Relaxed structures: F-43m BAs(110) on P213 OsSi(110)

2 cells of BAs(110) on 1 of OsSi(110), with [001] along [001]; the film is strained by −0.8% and −0.8% in the plane and +0.4% along its normal. The learned potential PET-MAD placed the film on the substrate, for up to three pairs of terminations. DFT then relaxed up to 6 Å on each side of the interface, with the rest of the substrate held and the rest of the film rigid, and the same atoms of each slab alone.

The strained slab of F-43m BAs(110) alone (28 As and 28 B atoms), relaxed in r2SCAN+rVV10:
56
Lattice="4.7442 0 0 0 6.7093 0 0 0 35.84" pbc="T T F"
As 3.18 0.211 6.718
As 3.18 3.565 6.718
B 2.179 1.889 7.264
B 2.181 5.243 7.266
B 4.262 0.211 8.581
As 0.69 1.889 8.593
B 4.262 3.566 8.581
As 0.69 5.243 8.594
As 3.082 0.212 10.277
B 1.894 1.889 10.302
As 3.082 3.566 10.278
B 1.894 5.244 10.302
B 4.258 0.212 11.982
As 0.705 1.89 11.981
B 4.258 3.567 11.982
As 0.705 5.244 11.981
As 3.077 0.212 13.678
B 1.886 1.889 13.678
As 3.077 3.567 13.678
B 1.886 5.244 13.678
B 4.258 0.212 15.375
As 0.705 1.89 15.374
B 4.258 3.567 15.375
As 0.705 5.244 15.374
As 3.077 0.212 17.07
B 1.886 1.889 17.071
As 3.077 3.567 17.07
B 1.886 5.244 17.071
B 4.258 0.212 18.767
As 0.705 1.89 18.767
B 4.258 3.567 18.767
As 0.705 5.244 18.767
As 3.077 0.212 20.463
B 1.886 1.889 20.463
As 3.077 3.567 20.463
B 1.886 5.244 20.463
B 4.258 0.212 22.16
As 0.705 1.89 22.159
B 4.258 3.567 22.16
As 0.705 5.244 22.159
As 3.077 0.212 23.855
B 1.886 1.889 23.856
As 3.077 3.567 23.855
B 1.886 5.244 23.856
B 4.263 0.213 25.532
B 4.263 3.568 25.532
As 0.71 1.892 25.551
As 0.71 5.247 25.551
As 3.059 0.212 27.24
As 3.059 3.567 27.24
B 1.889 1.888 27.259
B 1.889 5.242 27.259
B 4.538 0.211 28.569
B 4.538 3.566 28.569
As 0.795 1.888 29.104
As 0.795 5.243 29.104
